Relaxed surfaces of Pd7Au2O10 (P-1)

Miller indices refer to the conventional cell with roughly a = 4.3 Å, b = 6.1 Å, c = 10.2 Å, alpha = 99.3°, beta = 89.9°, gamma = 70.0°. A slab's termination, or an adsorbate's site, needn't be the most stable one. Unless it was free, the lattice is the bulk crystal's, which may come from another functional.

A (001) slab (4 Au, 20 O and 14 Pd atoms), relaxed in r2SCAN:
38
Lattice="4.31 0 0 2.088 5.7344 0 0 0 33.4148" pbc="T T F"
O 1.47 2.011 7.209
Au 4.635 3.481 7.705
O 3.328 4.942 8.221
Pd 2.121 0.923 8.623
O 3.199 2.475 9.281
Pd 2.203 4.144 9.688
O 3.23 0.012 10.154
Pd 4.284 1.635 10.699
O 5.388 3.282 11.181
Pd 4.278 4.893 11.669
O 1.079 0.775 12.177
Pd 2.142 2.42 12.682
O 3.223 4.043 13.205
Pd 2.072 5.644 13.658
O 3.21 1.557 14.181
Pd 4.31 3.211 14.73
O 5.342 4.834 15.176
Au 2.119 0.689 15.674
O 1.043 2.333 16.208
O 3.172 5.619 17.207
Au 4.319 1.529 17.741
O 3.183 3.118 18.239
Pd 4.215 4.741 18.685
O 3.228 0.66 19.234
Pd 2.144 2.308 19.757
O 5.303 3.909 20.21
Pd 2.074 5.532 20.732
O 1.048 1.443 21.238
Pd 4.247 3.059 21.746
O 3.138 4.67 22.233
Pd 2.154 0.582 22.716
O 3.207 2.205 23.26
Pd 2.013 3.808 23.727
O 5.326 5.476 24.134
Pd 4.317 1.295 24.791
O 5.197 3.01 25.194
Au 3.891 4.471 25.71
O 0.658 0.207 26.205

A (103) slab (8 Au, 40 O and 28 Pd atoms), relaxed in r2SCAN:
76
Lattice="6.1027 0 0 0.0332 15.3075 0 0 0 23.6649" pbc="T T F"
O 1.091 0.037 7.2
O 1.098 3.07 7.186
O 1.109 6.137 7.213
O 0.989 9.214 7.175
O 1.083 12.292 7.195
Pd 2.918 0.044 7.847
Pd 2.931 3.058 7.819
Pd 6.047 4.598 7.825
Au 6.011 7.665 7.807
Au 6.041 10.733 7.848
Pd 2.925 12.335 7.83
Pd 6.081 1.565 7.882
Pd 2.964 6.101 7.917
Pd 6.088 13.84 7.88
O 4.887 6.099 8.442
O 4.842 9.21 8.431
O 4.868 0.049 8.52
O 4.872 3.078 8.503
O 4.875 12.322 8.491
O 2.541 9.227 9.825
O 2.548 0.037 9.89
O 2.543 3.089 9.857
O 2.561 6.149 9.885
O 2.568 12.292 9.85
Pd 4.419 9.216 10.411
Pd 4.46 0.037 10.524
Pd 1.357 1.569 10.496
Pd 4.473 3.098 10.521
Au 1.351 4.626 10.487
Au 1.432 7.693 10.532
Pd 1.439 10.752 10.522
Pd 4.473 12.299 10.496
Pd 1.418 13.821 10.529
O 0.244 9.23 11.146
O 0.247 0.041 11.231
O 0.238 3.091 11.151
O 0.251 6.166 11.18
O 0.27 12.288 11.179
O 4.039 9.221 12.434
O 4.042 0.033 12.519
O 4.035 3.097 12.485
O 4.048 6.171 12.514
O 4.05 12.282 12.486
Au 2.854 1.57 13.133
Pd 5.916 6.165 13.144
Pd 5.929 9.226 13.141
Pd 2.901 10.749 13.136
Pd 2.881 13.818 13.143
Au 2.935 4.636 13.178
Pd 2.929 7.694 13.169
Pd 5.949 12.271 13.169
Pd 5.971 0.047 13.254
O 1.746 0.036 13.84
O 1.726 3.114 13.78
O 1.744 6.173 13.808
O 1.739 9.225 13.775
O 1.752 12.278 13.815
O 5.521 9.214 15.145
O 5.547 0.052 15.234
O 5.502 3.163 15.223
O 5.517 6.184 15.162
O 5.547 12.249 15.174
Pd 1.323 3.162 15.748
Pd 4.342 4.665 15.839
Pd 1.356 6.205 15.846
Pd 4.309 7.698 15.783
Pd 1.368 9.219 15.818
Pd 4.334 10.73 15.785
Pd 1.395 12.235 15.835
Au 4.382 13.837 15.817
Au 4.378 1.597 15.858
O 3.298 0.049 16.49
O 3.178 3.126 16.452
O 3.189 6.192 16.479
O 3.195 9.226 16.465
O 3.236 12.278 16.47

A (112) slab (8 Au, 40 O and 28 Pd atoms), relaxed in r2SCAN:
76
Lattice="6.1498 0 0 1.4677 13.2775 0 0 0 26.4765" pbc="T T F"
Pd 6.914 12.103 7.916
O 1.706 6.14 8.004
Pd 2.475 4.306 8.306
Au 6.02 5.521 8.513
O 5.692 7.497 8.542
O 0.499 3.568 8.576
Au 1.506 8.107 8.593
O 3.41 8.781 8.578
O 4.974 0.734 8.661
Pd 4.775 2.735 8.729
O 4.978 11.511 8.666
O 2.63 12.708 8.738
Pd 3.022 0.21 8.755
O 2.794 2.26 8.849
O 1.161 10.123 8.752
Pd 3.114 10.739 8.789
O 4.291 4.649 8.972
Pd 4.513 8.111 10.055
Pd 6.13 0.154 10.23
Pd 6.045 10.757 10.219
Pd 1.47 2.793 10.288
O 1.761 6.109 11.643
O 3.321 8.749 11.632
Pd 2.975 0.13 11.726
O 4.905 0.797 11.74
Au 4.467 2.789 11.709
O 6.378 3.466 11.725
O 4.085 4.768 11.721
Au 6.007 5.441 11.727
O 5.621 7.446 11.679
Pd 1.405 8.085 11.722
Pd 2.925 10.746 11.738
O 4.839 11.411 11.733
O 2.572 2.092 11.78
O 7.157 10.077 11.773
O 2.538 12.749 11.806
Pd 2.886 5.451 13.15
Pd 4.431 8.12 13.19
Pd 6.041 0.147 13.327
Pd 5.964 10.756 13.287
Au 2.919 0.157 14.749
O 6.355 3.507 14.696
O 4.021 4.802 14.737
O 1.706 6.127 14.671
O 5.556 7.465 14.743
Pd 1.32 8.13 14.738
O 3.238 8.799 14.704
O 4.842 0.831 14.756
O 2.549 2.133 14.751
Au 4.46 2.81 14.767
Pd 5.952 5.469 14.75
O 7.074 10.127 14.845
Pd 2.84 10.791 14.754
O 4.773 11.43 14.798
O 2.484 12.767 14.833
Pd 1.308 2.806 16.188
Pd 2.796 5.445 16.247
Pd 4.35 8.119 16.257
Pd 5.882 10.765 16.422
O 4.635 0.949 17.504
O 6.133 3.338 17.628
Pd 4.152 2.863 17.748
Pd 5.905 5.388 17.722
O 1.615 6.168 17.738
Pd 1.131 8.137 17.688
O 3.084 8.753 17.724
O 3.953 4.865 17.816
O 5.417 7.365 17.81
O 2.278 2.031 17.901
O 6.985 10.095 17.899
Au 2.739 10.769 17.884
O 4.703 11.379 17.934
Au 2.907 0.078 17.964
Pd 0.302 1.292 18.17
O 2.539 12.736 18.473
Pd 3.48 6.773 18.56

A (11-3) slab (8 Au, 40 O and 28 Pd atoms), relaxed in r2SCAN:
76
Lattice="6.1498 0 0 -0.1687 15.24 0 0 0 23.5986" pbc="T T F"
O 3.206 0.971 6.798
O 3.324 4.908 6.98
O 3.404 7.694 7.182
O 3.316 10.623 7.246
O 3.207 13.541 7.225
Au 1.416 1.051 7.485
Au 1.575 4.853 7.735
Pd 4.517 6.141 7.787
Pd 1.59 7.704 7.826
Pd 1.37 13.569 7.837
Pd 4.278 15.153 7.782
Pd 4.506 9.163 7.902
Pd 1.488 10.638 7.888
Pd 4.405 12.136 7.948
O 5.783 1.249 8.398
O 5.767 4.658 8.379
O 5.764 7.662 8.47
O 5.578 13.674 8.526
O 5.697 10.676 8.559
O 1.809 4.425 9.829
O 1.872 7.635 9.85
O 1.915 1.435 9.897
O 1.86 10.597 9.935
O 1.773 13.597 9.913
Pd 0.005 1.359 10.379
Au 6.047 4.452 10.362
Pd 2.995 3.004 10.495
Au -0.03 7.641 10.478
Pd 3.035 9.055 10.542
Pd -0.146 13.633 10.522
Pd 2.9 15.18 10.524
Pd -0.046 10.663 10.568
Pd 2.982 12.133 10.576
O 4.236 1.472 11.089
O 4.159 4.517 11.066
O 4.203 7.548 11.134
O 4.192 10.634 11.223
O 4.11 13.674 11.208
O 0.404 1.41 12.391
O 0.321 4.45 12.375
O 0.31 7.536 12.465
O 0.354 10.567 12.533
O 0.277 13.611 12.509
Pd 1.531 2.951 13.023
Pd 4.559 4.421 13.03
Pd 4.66 1.451 13.077
Pd 1.479 6.028 13.056
Au 4.543 7.443 13.121
Pd 1.518 12.079 13.103
Pd 1.445 15.143 13.075
Au 4.617 10.631 13.237
Pd 4.508 13.724 13.22
O 2.74 1.486 13.686
O 2.653 4.486 13.664
O 2.641 7.448 13.749
O 2.599 13.648 13.702
O 2.704 10.659 13.77
O 4.966 4.407 15.04
O 5.085 1.41 15.073
O 4.899 7.422 15.129
O 4.896 10.425 15.219
O 4.88 13.835 15.201
Pd 0.108 2.947 15.651
Pd 3.025 4.446 15.711
Pd 0.007 5.92 15.697
Pd 3.143 1.514 15.761
Pd 2.923 7.379 15.773
Pd -0.004 8.943 15.811
Pd 0.066 15.17 15.816
Au 2.939 10.231 15.864
Au 3.098 14.033 16.113
O 1.306 1.543 16.373
O 1.197 4.461 16.353
O 1.109 7.39 16.417
O 1.19 10.175 16.619
O 1.307 14.113 16.801
